Relaxed surfaces of Hf3ZrO (Cm)

Miller indices refer to the conventional cell with roughly a = 10.3 Å, b = 6.5 Å, c = 5.6 Å, beta = 90.1°. A slab's termination, or an adsorbate's site, needn't be the most stable one. Unless it was free, the lattice is the bulk crystal's, which may come from another functional.

A (001) slab (24 Hf, 8 O and 8 Zr atoms), relaxed in RPBE with the first 20 atoms held:
40
Lattice="6.1316 0 0 -0.8026 11.0448 0 0 0 26.3364" pbc="T T F"
Zr 4.366 2.741 11.241
Hf 2.662 5.521 11.245
Zr 0.899 8.263 11.241
Hf 5.326 11.043 11.245
Hf 1.318 2.751 12.186
Hf 5.715 5.514 12.186
Hf 3.983 8.274 12.186
Hf 2.248 11.037 12.186
O 1.038 0.652 13.162
O 3.316 2.082 13.174
O 3.702 6.174 13.162
O -0.151 7.604 13.174
Hf 5.244 1.367 14.033
Hf 3.51 4.129 14.033
Hf 1.777 6.89 14.033
Hf 0.043 9.651 14.033
Hf 2.173 1.364 15.034
Hf 4.838 6.887 15.034
Zr 0.454 4.134 15.069
Zr 3.118 9.657 15.069
O 3.533 2.218 7.73
O 0.066 7.74 7.73
Hf 5.259 1.361 8.469
Hf 3.511 4.145 8.469
Hf 1.792 6.883 8.469
Hf 0.043 9.667 8.469
Hf 2.18 1.369 9.221
Hf 4.845 6.891 9.221
Zr 0.437 4.124 9.494
Zr 3.102 9.646 9.494
Zr 4.347 2.73 16.802
Zr 0.88 8.253 16.802
Hf 2.646 5.511 17.046
Hf 5.31 11.034 17.046
Hf 1.307 2.747 17.812
Hf 5.706 5.507 17.812
Hf 3.971 8.269 17.812
Hf 2.239 11.029 17.812
O 1.321 0.83 18.563
O 3.985 6.352 18.563

A (001) slab with N added as an adsorbate (24 Hf, 1 N, 8 O and 8 Zr atoms), relaxed in RPBE with the first 30 atoms held:
41
Lattice="6.1316 0 0 -0.8026 11.0448 0 0 0 26.3364" pbc="T T F"
O 1.321 0.83 6.523
O 3.985 6.352 6.523
Hf 1.307 2.747 7.275
Hf 5.706 5.507 7.275
Hf 3.971 8.269 7.275
Hf 2.239 11.029 7.275
Hf 2.646 5.511 8.041
Hf 5.31 11.034 8.041
Zr 4.347 2.73 8.284
Zr 0.88 8.253 8.284
Zr 0.454 4.134 10.017
Zr 3.118 9.657 10.017
Hf 2.173 1.364 10.053
Hf 4.838 6.887 10.053
Hf 5.244 1.367 11.054
Hf 3.51 4.129 11.054
Hf 1.777 6.89 11.054
Hf 0.043 9.651 11.054
O 1.038 0.652 11.924
O 3.316 2.082 11.912
O 3.702 6.174 11.924
O -0.151 7.604 11.912
Hf 1.318 2.751 12.9
Hf 5.715 5.514 12.9
Hf 3.983 8.274 12.9
Hf 2.248 11.037 12.9
Zr 4.366 2.741 13.846
Hf 2.662 5.521 13.841
Zr 0.899 8.263 13.846
Hf 5.326 11.043 13.841
Zr 0.462 4.157 15.547
Zr 3.134 9.647 15.571
Hf 2.222 1.349 15.832
Hf 4.877 6.928 16.106
Hf 5.291 1.37 16.614
Hf 0.094 9.703 16.601
Hf 3.473 4.093 16.694
Hf 1.78 6.901 16.679
N 3.519 6.039 17.334
O 3.554 2.131 17.39
O 0.088 7.835 17.486

A (001) slab with N added as an adsorbate (24 Hf, 1 N, 8 O and 8 Zr atoms), relaxed in RPBE with the first 30 atoms held:
41
Lattice="6.1316 0 0 -0.8026 11.0448 0 0 0 26.3364" pbc="T T F"
O 3.533 2.218 6.48
O 0.066 7.74 6.48
Hf 5.259 1.361 7.219
Hf 3.511 4.145 7.219
Hf 1.792 6.883 7.219
Hf 0.043 9.667 7.219
Hf 2.18 1.369 7.971
Hf 4.845 6.891 7.971
Zr 0.437 4.124 8.244
Zr 3.102 9.646 8.244
Zr 4.366 2.741 9.991
Hf 2.662 5.521 9.995
Zr 0.899 8.263 9.991
Hf 5.326 11.043 9.995
Hf 1.318 2.751 10.936
Hf 5.715 5.514 10.936
Hf 3.983 8.274 10.936
Hf 2.248 11.037 10.936
O 1.038 0.652 11.912
O 3.316 2.082 11.924
O 3.702 6.174 11.912
O -0.151 7.604 11.924
Hf 5.244 1.367 12.783
Hf 3.51 4.129 12.783
Hf 1.777 6.89 12.783
Hf 0.043 9.651 12.783
Hf 2.173 1.364 13.784
Zr 0.454 4.134 13.819
Hf 4.838 6.887 13.784
Zr 3.118 9.657 13.819
Zr 4.441 2.621 15.526
Hf 2.586 5.603 15.516
Zr 0.845 8.226 15.824
Hf -0.749 11.023 15.814
Hf 3.953 8.283 16.522
Hf 2.283 10.992 16.519
Hf 1.634 2.856 16.654
N 3.497 4.128 16.732
Hf 5.378 5.377 16.663
O 1.387 0.912 17.274
O 5.592 7.285 17.328

A (001) slab with N added as an adsorbate (24 Hf, 1 N, 8 O and 8 Zr atoms), relaxed in RPBE with the first 30 atoms held:
41
Lattice="6.1316 0 0 -0.8026 11.0448 0 0 0 26.3364" pbc="T T F"
O 3.533 2.218 6.48
O 0.066 7.74 6.48
Hf 5.259 1.361 7.219
Hf 3.511 4.145 7.219
Hf 1.792 6.883 7.219
Hf 0.043 9.667 7.219
Hf 2.18 1.369 7.971
Hf 4.845 6.891 7.971
Zr 0.437 4.124 8.244
Zr 3.102 9.646 8.244
Zr 4.366 2.741 9.991
Hf 2.662 5.521 9.995
Zr 0.899 8.263 9.991
Hf 5.326 11.043 9.995
Hf 1.318 2.751 10.936
Hf 5.715 5.514 10.936
Hf 3.983 8.274 10.936
Hf 2.248 11.037 10.936
O 1.038 0.652 11.912
O 3.316 2.082 11.924
O 3.702 6.174 11.912
O -0.151 7.604 11.924
Hf 5.244 1.367 12.783
Hf 3.51 4.129 12.783
Hf 1.777 6.89 12.783
Hf 0.043 9.651 12.783
Hf 2.173 1.364 13.784
Zr 0.454 4.134 13.819
Hf 4.838 6.887 13.784
Zr 3.118 9.657 13.819
Zr 4.382 2.772 15.509
Zr 0.916 8.252 15.528
Hf -0.765 11.025 15.767
Hf 2.689 5.556 16.048
Hf 3.088 0.011 16.547
Hf 4.045 8.321 16.536
Hf 1.312 2.703 16.643
Hf 5.719 5.548 16.628
N 1.318 4.66 17.259
O 1.359 0.752 17.353
O 4.018 6.462 17.435

A (001) slab (24 Hf, 8 O and 8 Zr atoms), relaxed in RPBE with the first 30 atoms held:
40
Lattice="6.1316 0 0 -0.8026 11.0448 0 0 0 26.3364" pbc="T T F"
O 3.533 2.218 6.48
O 0.066 7.74 6.48
Hf 5.259 1.361 7.219
Hf 3.511 4.145 7.219
Hf 1.792 6.883 7.219
Hf 0.043 9.667 7.219
Hf 2.18 1.369 7.971
Hf 4.845 6.891 7.971
Zr 0.437 4.124 8.244
Zr 3.102 9.646 8.244
Zr 4.366 2.741 9.991
Hf 2.662 5.521 9.995
Zr 0.899 8.263 9.991
Hf 5.326 11.043 9.995
Hf 1.318 2.751 10.936
Hf 5.715 5.514 10.936
Hf 3.983 8.274 10.936
Hf 2.248 11.037 10.936
O 1.038 0.652 11.912
O 3.316 2.082 11.924
O 3.702 6.174 11.912
O -0.151 7.604 11.924
Hf 5.244 1.367 12.783
Hf 3.51 4.129 12.783
Hf 1.777 6.89 12.783
Hf 0.043 9.651 12.783
Hf 2.173 1.364 13.784
Zr 0.454 4.134 13.819
Hf 4.838 6.887 13.784
Zr 3.118 9.657 13.819
Zr 4.357 2.732 15.576
Hf 2.647 5.514 15.553
Hf 6.115 0 15.759
Zr 0.897 8.234 15.766
Hf 1.303 2.734 16.573
Hf 5.703 5.513 16.579
Hf 4.001 8.265 16.558
Hf 2.214 11.02 16.552
O 1.305 0.824 17.325
O -0.482 7.383 17.379

A (100) slab (12 Hf, 4 O and 4 Zr atoms), relaxed in RPBE with the first 11 atoms held:
20
Lattice="5.6743 0 0 0 6.5205 0 0 0 24.0451" pbc="T T F"
O 1.922 0 6.569
Hf 2.787 1.611 7.54
Hf 2.787 4.909 7.54
Hf 0.06 0 7.565
Zr 5.624 3.26 7.651
O 1.924 3.26 8.753
Zr 3.819 0 10.086
Hf 0.936 1.631 10.089
Hf 3.783 3.26 10.102
Hf 0.936 4.889 10.089
O 1.912 3.26 11.443
Hf 2.777 1.633 12.745
Hf 2.777 4.888 12.745
Zr 5.655 0 12.789
Hf 0.016 3.26 12.757
O 1.919 0 13.997
Hf 3.781 0 15.228
Hf 0.917 1.644 15.248
Zr 3.805 3.26 15.172
Hf 0.917 4.876 15.248

A (100) slab (12 Hf, 4 O and 4 Zr atoms), relaxed in RPBE with the first 14 atoms held:
20
Lattice="5.6743 0 0 0 6.5205 0 0 0 24.0451" pbc="T T F"
Hf 3.785 0 6.366
Hf 0.903 1.645 6.361
Zr 3.808 3.26 6.413
Hf 0.903 4.876 6.361
O 1.921 0 7.601
Zr 5.665 0 8.839
Hf 2.783 1.63 8.852
Hf 5.669 3.26 8.874
Hf 2.783 4.89 8.852
O 1.912 3.26 10.102
Hf 3.783 3.26 11.443
Zr 3.819 0 11.46
Hf 0.936 1.631 11.456
Hf 0.936 4.889 11.456
O 1.929 3.26 12.75
Zr 5.629 3.26 13.886
Hf 0.061 0 13.977
Hf 2.786 1.613 13.998
Hf 2.786 4.907 13.998
O 1.924 0 14.971

A (100) slab with N added as an adsorbate (12 Hf, 1 N, 4 O and 4 Zr atoms), relaxed in RPBE with the first 11 atoms held:
21
Lattice="5.6743 0 0 0 6.5205 0 0 0 24.0451" pbc="T T F"
O 1.922 0 6.569
Hf 2.787 1.611 7.54
Hf 2.787 4.909 7.54
Hf 0.06 0 7.565
Zr 5.624 3.26 7.651
O 1.924 3.26 8.753
Zr 3.819 0 10.086
Hf 0.936 1.631 10.089
Hf 3.783 3.26 10.102
Hf 0.936 4.889 10.089
O 1.912 3.26 11.443
Hf 2.782 1.639 12.719
Hf 0.007 3.26 12.739
Hf 2.782 4.882 12.719
Zr 5.671 0 12.765
O 1.91 0 13.957
Hf 3.801 0 15.157
Zr 3.743 3.261 15.302
Hf 1.051 1.639 15.358
Hf 1.051 4.882 15.358
N 1.874 3.261 16.251

A (22-1) slab (30 Hf, 10 O and 10 Zr atoms), relaxed in r2SCAN with the first 20 atoms held:
50
Lattice="6.0555 0 0 2.6314 12.5033 0 0 0 26.2723" pbc="T T F"
O 3.273 7.673 11.41
Hf 0.837 1.868 12.409
Hf 6.061 5.062 12.424
Hf 5.18 8.12 12.408
Zr 4.31 11.292 12.441
O 7.085 7.047 12.672
Hf 3.013 5.904 12.84
Hf 2.148 9.016 12.847
Hf 7.363 12.152 12.848
Zr 3.877 2.818 12.861
O 0.643 0.231 13.864
Hf 2.551 0.677 14.863
Zr 1.68 3.85 14.895
Hf 6.894 6.929 14.863
Hf 6.063 10.123 14.878
O 7.087 12.108 15.127
Hf 5.574 1.574 15.301
Hf 4.733 4.709 15.302
Zr 3.879 7.879 15.315
Hf 3.015 10.965 15.294
Zr 4.296 1.133 7.567
Hf 3.42 4.304 7.626
Hf 2.619 7.49 7.634
O 3.708 9.454 7.586
Hf 7.82 10.577 7.653
Hf 1.332 1.98 7.976
Zr 6.553 5.215 7.996
Hf 4.799 11.383 8.016
Hf 5.673 8.364 8.076
O 3.283 2.588 8.949
Hf 5.188 3.069 9.934
Zr 4.276 6.236 9.932
Hf 3.442 9.312 9.951
Hf 2.635 12.488 9.958
O 1.051 1.979 10.211
Hf 3.035 0.84 10.389
Hf 2.156 3.944 10.391
Hf 7.365 7.07 10.394
Zr 6.48 10.255 10.389
O 6.677 5.272 16.317
Hf 3.378 2.716 17.272
Hf 2.558 5.677 17.278
Hf 6.903 11.978 17.34
Zr 7.718 8.912 17.441
Zr 1.269 0.435 17.591
Hf 6.419 3.484 17.626
Hf 5.566 6.661 17.615
Hf 4.821 9.767 17.696
O 4.458 4.666 17.75
O 6.609 10.355 18.535

A (221) slab (30 Hf, 10 O and 10 Zr atoms), relaxed in r2SCAN with the first 20 atoms held:
50
Lattice="6.0555 0 0 -2.624 12.5013 0 0 0 26.2677" pbc="T T F"
O 2.4 0.957 11.404
Hf 4.305 0.5 12.409
Zr 5.177 3.571 12.426
Hf -0.035 6.751 12.409
Hf 0.798 9.821 12.453
O 0.157 1.561 12.677
Hf 2.124 2.719 12.849
Hf -1.342 12.102 12.842
Zr 2.98 5.807 12.876
Hf 3.846 8.974 12.857
O -0.226 8.397 13.858
Hf -0.037 1.69 14.864
Hf 0.796 4.761 14.908
Hf 1.679 7.941 14.864
Zr 2.551 11.011 14.88
O 3.587 9.001 15.132
Zr 2.978 0.746 15.33
Hf 3.844 3.913 15.312
Hf -1.344 7.041 15.297
Hf -0.501 10.16 15.304
Zr 1.751 1.141 7.593
Hf 2.54 4.315 7.636
Hf 3.406 7.469 7.616
Hf -1.726 10.534 7.648
O 0.228 11.629 7.596
Zr -0.421 3.4 8.014
Hf 0.449 6.647 7.977
Hf 1.331 9.748 8.012
Hf 4.789 0.273 8.1
O 2.411 6.038 8.958
Hf 3.397 2.381 9.943
Hf 4.32 5.547 9.941
Hf -0.057 11.813 9.948
Zr -0.878 8.647 9.965
O 0.181 6.628 10.211
Hf 0.424 1.561 10.395
Hf 1.294 4.673 10.39
Hf 2.149 7.778 10.413
Zr 2.963 10.87 10.406
O -0.251 3.347 16.31
Hf 1.677 2.93 17.286
Zr 2.484 5.912 17.294
Hf 3.406 9.171 17.338
Hf -1.828 12.217 17.421
Hf 4.69 1.948 17.606
Hf -0.522 5.129 17.629
Zr 0.4 8.228 17.59
Hf 1.33 11.374 17.737
O 3.595 3.905 17.754
O 3.162 10.823 18.53

A (100) slab (18 Hf, 6 O and 6 Zr atoms), relaxed in r2SCAN with the first 10 atoms held:
30
Lattice="5.6246 0 0 0 6.4431 0 0 0 29.0626" pbc="T T F"
O 1.893 3.222 12.627
Hf 5.623 3.222 13.836
Zr 5.611 0 13.882
Hf 2.742 1.611 13.865
Hf 2.742 4.832 13.865
O 1.904 0 15.106
Hf 3.739 0 16.435
Hf 0.936 1.605 16.42
Zr 3.794 3.222 16.415
Hf 0.936 4.838 16.42
O 1.888 0 7.789
Hf 2.74 1.602 8.734
Hf 2.74 4.841 8.734
Hf 0.062 0 8.77
Zr 5.584 3.222 8.869
O 1.91 3.222 10
Zr 3.778 0 11.238
Hf 0.957 1.618 11.278
Hf 3.742 3.222 11.273
Hf 0.957 4.825 11.278
O 1.902 0 17.756
Hf 0.02 0 19.019
Hf 2.743 1.607 19.029
Hf 2.743 4.836 19.029
Zr 5.612 3.222 19.053
O 1.899 3.222 20.263
Zr 3.784 0 21.445
Hf 0.916 1.607 21.506
Hf 3.738 3.222 21.487
Hf 0.916 4.836 21.506

A (101) slab (30 Hf, 10 O and 10 Zr atoms), relaxed in r2SCAN with the first 20 atoms held:
50
Lattice="6.4431 0 0 0 11.6942 0 0 0 26.2696" pbc="T T F"
Hf 3.222 4.917 10.937
Zr 0 4.909 10.994
Hf 1.605 10.773 10.952
Hf 4.838 10.773 10.952
O 0 9.144 11.148
Zr 0 1.761 11.338
Hf 1.611 7.65 11.297
Hf 4.832 7.65 11.297
Hf 3.222 1.796 11.371
O 0 11.46 12.432
Hf 1.616 3.574 13.418
Hf 4.827 3.574 13.418
Hf 0 9.413 13.403
Zr 3.222 9.405 13.46
O 3.222 1.945 13.614
Hf 1.611 0.451 13.763
Hf 4.832 0.451 13.763
Hf 0 6.291 13.837
Zr 3.222 6.257 13.804
O 3.222 4.262 14.898
O 0 2.382 7.789
Hf 0 0.464 8.484
O 3.222 4.665 8.508
Hf 1.592 6.289 8.599
Hf 4.851 6.289 8.599
Zr 3.222 0.412 8.728
Hf 1.601 3.177 8.83
Hf 4.843 3.177 8.83
Hf 0 8.912 8.939
Zr 3.222 8.951 8.939
O 3.222 6.927 9.969
Zr 0 2.229 15.901
Hf 3.222 2.222 15.886
Hf 1.596 8.054 15.871
Hf 4.847 8.054 15.871
O 0 6.443 16.087
Hf 1.607 4.913 16.275
Hf 4.836 4.913 16.275
Zr 0 10.758 16.269
Hf 3.222 10.75 16.289
O 0 8.77 17.328
Hf 1.675 0.894 18.235
Hf 4.768 0.894 18.235
Hf 0 6.765 18.318
Zr 3.222 6.793 18.28
Hf 0 3.536 18.629
Hf 1.624 9.43 18.607
Hf 4.819 9.43 18.607
Zr 3.222 3.544 18.683
O 3.222 10.949 18.724

A (22-1) slab (60 Hf, 20 O and 20 Zr atoms), relaxed in r2SCAN with the first 38 atoms held:
100
Lattice="12.111 0 0 2.6314 12.5033 0 0 0 27.271" pbc="T T F"
Zr 3.877 2.818 11.405
Zr 9.933 2.818 11.405
Hf 3.013 5.904 11.384
Hf 9.069 5.904 11.384
Hf 2.148 9.016 11.391
Hf 8.203 9.016 11.391
Hf 7.363 12.152 11.392
Hf 13.418 12.152 11.392
O 0.643 0.231 12.408
O 6.699 0.231 12.408
Hf 2.551 0.677 13.407
Hf 8.606 0.677 13.407
Zr 1.68 3.85 13.44
Zr 7.736 3.85 13.44
Hf 6.894 6.929 13.407
Hf 12.95 6.929 13.407
Hf 6.063 10.123 13.423
Hf 12.119 10.123 13.423
O 7.087 12.108 13.671
O 13.142 12.108 13.671
Hf 5.574 1.574 13.846
Hf 11.629 1.574 13.846
Hf 4.733 4.709 13.846
Hf 10.789 4.709 13.846
Hf 3.015 10.965 13.838
Hf 9.071 10.965 13.838
Zr 3.879 7.879 13.859
Zr 9.935 7.879 13.859
O 6.7 5.292 14.863
O 12.756 5.292 14.863
Hf 3.433 2.681 15.877
Hf 9.489 2.681 15.877
Hf 2.552 5.738 15.861
Hf 8.608 5.738 15.861
Zr 7.738 8.911 15.894
Zr 13.793 8.911 15.894
Hf 6.896 11.99 15.861
Hf 12.951 11.99 15.861
O 3.347 2.661 7.789
Hf 5.197 3.036 8.44
Hf 12.081 0.006 8.647
O 0.907 1.948 8.605
O 7.156 2.015 8.583
Zr 4.352 6.21 8.626
Zr 10.355 6.205 8.578
Hf 3.433 9.35 8.607
Hf 9.479 9.36 8.621
Hf 6.06 0.031 8.662
Hf 11.216 3.133 8.665
Hf 3.036 0.909 8.932
Hf 2.16 3.948 8.93
Hf 8.226 3.955 9.032
Hf 7.386 7.073 8.97
Hf 13.453 7.076 8.972
Zr 6.562 10.246 8.992
Zr 12.606 10.228 8.995
Hf 9.092 0.933 9.088
O 3.273 7.652 9.955
O 9.331 7.655 9.958
Hf 0.847 1.862 10.917
Hf 6.873 1.872 10.949
Hf 6.04 5.064 10.946
Hf 5.186 8.136 10.948
Hf 11.24 8.126 10.94
Zr 4.274 11.301 10.93
Zr 10.328 11.297 10.943
Hf 12.108 5.049 10.952
O 7.106 7.042 11.22
O 13.157 7.035 11.213
O 10.516 4.645 16.119
O 4.457 4.679 16.142
Zr 7.319 0.457 16.336
Hf 5.608 6.633 16.327
Hf 11.649 6.626 16.324
Hf 4.684 9.77 16.281
Hf 10.747 9.773 16.285
Zr 1.238 0.438 16.356
Hf 6.466 3.557 16.387
Hf 12.534 3.567 16.362
O 6.657 10.326 17.304
O 12.71 10.319 17.304
Hf 9.442 7.732 18.246
Zr 11.102 1.395 18.287
Hf 4.247 4.544 18.338
Hf 10.266 4.664 18.298
Hf 3.363 7.77 18.268
Hf 2.533 10.744 18.279
Hf 8.602 10.73 18.288
Zr 5.071 1.461 18.39
Hf 8.223 2.347 18.584
Zr 1.242 5.494 18.629
Hf 6.398 8.564 18.622
Hf 12.451 8.56 18.625
Hf 5.554 11.697 18.619
Hf 11.615 11.708 18.642
Zr 7.347 5.512 18.685
O 10.499 9.727 18.749
Hf 2.158 2.324 18.765
O 4.436 9.715 18.755
O 3.958 2.907 19.527

A (10-1) slab (30 Hf, 10 O and 10 Zr atoms), relaxed in r2SCAN with the first 20 atoms held:
50
Lattice="6.4431 0 0 0 11.698 0 0 0 26.2588" pbc="T T F"
Hf 1.605 5.392 10.951
Hf 4.838 5.392 10.951
Hf 3.222 11.224 10.951
Zr 0 11.268 10.988
O 0 7.01 11.168
Hf 1.611 8.501 11.305
Hf 4.832 8.501 11.305
Hf 0 2.71 11.351
Zr 3.222 2.664 11.363
O 0 4.681 12.431
Hf 1.616 0.896 13.417
Hf 4.827 0.896 13.417
Hf 0 6.728 13.416
Zr 3.222 6.772 13.454
O 3.222 2.514 13.633
Hf 1.611 4.005 13.771
Hf 4.832 4.005 13.771
Zr 0 9.866 13.828
Hf 3.222 9.912 13.816
O 3.222 0.186 14.896
O 0 2.073 7.802
Hf 0 3.979 8.519
O 3.222 11.485 8.508
Hf 1.596 9.869 8.604
Hf 4.847 9.869 8.604
Zr 3.222 4.08 8.708
Hf 1.601 1.274 8.842
Hf 4.842 1.274 8.842
Zr 0 7.243 8.911
Hf 3.222 7.212 8.964
O 3.222 9.223 9.976
Zr 0 2.243 15.929
Hf 3.222 2.223 15.893
Hf 1.596 8.116 15.87
Hf 4.847 8.116 15.87
O 0 9.717 16.117
Hf 0 5.407 16.275
Zr 3.222 5.417 16.287
Hf 1.613 11.247 16.283
Hf 4.831 11.247 16.283
O 0 7.376 17.319
Hf 1.644 3.585 18.239
Hf 4.799 3.585 18.239
Hf 0 9.379 18.329
Zr 3.222 9.371 18.291
Hf 3.222 0.911 18.617
Hf 1.62 6.724 18.609
Hf 4.823 6.724 18.609
Zr 0 0.93 18.721
O 3.222 5.198 18.734

A (101) slab (60 Hf, 20 O and 20 Zr atoms), relaxed in r2SCAN with the first 28 atoms held:
100
Lattice="11.6942 0 0 0 12.8862 0 0 0 27.3308" pbc="T T F"
O 11.46 0 12.432
O 11.46 6.443 12.432
Hf 9.413 0 13.403
Hf 3.574 1.616 13.418
Hf 3.574 4.827 13.418
Hf 9.413 6.443 13.403
Hf 3.574 8.059 13.418
Hf 3.574 11.27 13.418
Zr 9.405 3.222 13.46
Zr 9.405 9.665 13.46
O 1.945 3.222 13.614
O 1.945 9.665 13.614
Hf 6.291 0 13.837
Hf 0.451 1.611 13.763
Zr 6.257 3.222 13.804
Hf 0.451 4.832 13.763
Hf 6.291 6.443 13.837
Hf 0.451 8.054 13.763
Zr 6.257 9.665 13.804
Hf 0.451 11.276 13.763
O 4.262 3.222 14.898
O 4.262 9.665 14.898
Hf 8.07 1.605 15.884
Hf 2.214 3.222 15.869
Hf 8.07 4.838 15.884
Hf 8.07 8.049 15.884
Hf 2.214 9.665 15.869
Hf 8.07 11.281 15.884
O 2.383 0 7.774
Hf 0.47 0 8.476
O 4.658 3.236 8.485
O 4.658 9.65 8.485
Hf 6.296 1.606 8.599
Hf 6.266 4.837 8.597
Hf 0.424 6.443 8.569
Hf 6.266 8.049 8.597
Hf 6.298 11.278 8.598
Zr 0.439 3.23 8.664
Zr 0.439 9.657 8.663
Hf 3.176 1.615 8.81
Hf 3.179 11.273 8.81
Hf 8.907 0 8.946
Zr 8.933 3.234 8.939
Zr 8.933 9.652 8.939
Hf 3.131 4.82 8.97
Hf 8.877 6.442 8.96
Hf 3.132 8.067 8.97
O 6.924 3.222 9.981
O 6.924 9.664 9.983
Zr 4.938 0 10.844
Hf 10.794 1.61 10.908
Hf 4.9 3.215 10.947
Hf 10.787 4.842 10.904
Zr 4.998 6.442 10.924
Hf 10.788 8.042 10.902
Hf 4.899 9.67 10.948
Hf 10.794 11.279 10.907
O 9.155 0.001 11.13
O 9.135 6.442 11.147
Zr 1.775 0.002 11.341
Hf 7.663 1.626 11.336
Hf 7.661 4.807 11.338
Zr 1.759 6.442 11.311
Hf 7.661 8.078 11.339
Hf 7.664 11.26 11.336
Hf 1.802 3.215 11.362
Hf 1.801 9.672 11.359
Zr 2.215 0.004 15.908
Zr 2.215 6.439 15.907
O 6.453 6.45 16.074
O 6.45 12.88 16.072
Zr 10.769 0.007 16.276
Hf 4.928 1.592 16.259
Hf 10.786 3.221 16.341
Hf 4.927 4.85 16.26
Zr 10.773 6.437 16.278
Hf 4.918 8.054 16.268
Hf 10.765 9.665 16.284
Hf 4.919 11.275 16.267
O 8.775 6.454 17.322
O 8.773 12.875 17.322
Zr 6.763 3.221 18.249
Hf 0.908 8.117 18.246
Hf 0.909 11.213 18.243
Hf 6.766 6.449 18.316
Zr 6.793 9.665 18.283
Hf 6.766 12.879 18.315
Hf 0.895 1.655 18.368
Hf 0.894 4.786 18.372
Hf 9.412 1.61 18.61
Hf 9.412 4.833 18.61
Hf 3.581 6.458 18.602
Hf 9.439 8.073 18.607
Hf 9.439 11.258 18.607
Hf 3.581 12.871 18.6
O 10.783 3.221 18.737
Zr 3.563 9.665 18.673
O 10.966 9.665 18.731
Zr 3.557 3.221 18.787
O 1.629 3.22 19.513

A (221) slab (60 Hf, 20 O and 20 Zr atoms), relaxed in r2SCAN with the first 38 atoms held:
100
Lattice="12.111 0 0 -2.624 12.5013 0 0 0 27.273" pbc="T T F"
Hf 0.416 1.533 11.408
Hf 6.472 1.533 11.408
Hf 1.284 4.661 11.393
Hf 7.339 4.661 11.393
Hf 2.126 7.78 11.4
Hf 8.182 7.78 11.4
Zr 2.982 10.868 11.426
Zr 9.038 10.868 11.426
O 2.4 0.957 12.409
O 8.456 0.957 12.409
Hf 4.305 0.5 13.415
Hf 10.361 0.5 13.415
Zr 5.177 3.571 13.431
Zr 11.233 3.571 13.431
Hf -0.035 6.751 13.415
Hf 6.021 6.751 13.415
Hf 0.798 9.821 13.459
Hf 6.854 9.821 13.459
O 0.157 1.561 13.683
O 6.213 1.561 13.683
Hf -1.342 12.102 13.847
Hf 4.713 12.102 13.847
Hf 2.124 2.719 13.854
Hf 8.18 2.719 13.854
Zr 2.98 5.807 13.881
Zr 9.036 5.807 13.881
Hf 3.846 8.974 13.862
Hf 9.901 8.974 13.862
O -0.226 8.397 14.864
O 5.83 8.397 14.864
Hf -0.037 1.69 15.869
Hf 6.019 1.69 15.869
Hf 0.796 4.761 15.913
Hf 6.852 4.761 15.913
Hf 1.679 7.941 15.869
Hf 7.735 7.941 15.869
Zr 2.551 11.011 15.886
Zr 8.607 11.011 15.886
O 8.552 11.042 7.811
Hf -1.714 10.637 8.452
Zr 1.779 1.164 8.638
Zr 7.784 1.183 8.618
Hf 2.544 4.322 8.632
Hf 8.613 4.338 8.626
Hf 3.408 7.459 8.625
O 0.254 11.629 8.594
O 6.11 11.686 8.633
Hf 9.508 7.458 8.666
Hf 4.298 10.534 8.666
Hf 7.369 9.739 8.937
Hf 10.827 0.284 8.959
Zr -0.407 3.435 9.019
Zr 5.633 3.435 9.024
Hf 0.448 6.613 8.973
Hf 6.516 6.617 8.974
Hf 1.333 9.732 9.027
Hf 4.789 0.263 9.114
O 2.403 6.032 9.969
O 8.455 6.039 9.968
Hf 9.442 2.379 10.947
Hf 6.028 11.82 10.923
Hf 3.39 2.382 10.961
Hf 10.372 5.545 10.961
Hf 4.314 5.552 10.953
Zr -0.898 8.63 10.954
Zr 5.17 8.643 10.968
Hf -0.053 11.812 10.951
O 0.18 6.628 11.225
O 6.23 6.63 11.218
O 3.587 9.007 16.131
O 9.641 8.983 16.156
Zr 2.995 0.727 16.345
Hf 3.803 3.911 16.308
Hf 9.853 3.921 16.303
Hf -1.312 7.04 16.335
Hf 4.733 7.046 16.338
Zr 9.038 0.747 16.358
Hf -0.479 10.118 16.405
Hf 5.591 10.114 16.369
O -0.266 3.353 17.305
O 5.784 3.357 17.304
Hf 1.667 2.926 18.298
Hf 7.713 2.925 18.288
Zr 2.49 5.941 18.284
Zr 8.522 5.916 18.302
Hf 3.359 9.109 18.307
Hf 9.43 9.166 18.346
Hf 4.183 12.258 18.269
Hf -1.858 12.228 18.381
Hf 4.691 1.948 18.636
Hf 10.73 1.967 18.612
Hf -0.539 5.106 18.636
Hf 5.515 5.108 18.64
Zr 6.425 8.238 18.639
Hf 1.289 11.355 18.632
Zr 0.418 8.196 18.672
O 3.584 3.899 18.76
O 9.63 3.916 18.765
Hf 7.341 11.371 18.819
O 9.189 10.836 19.528
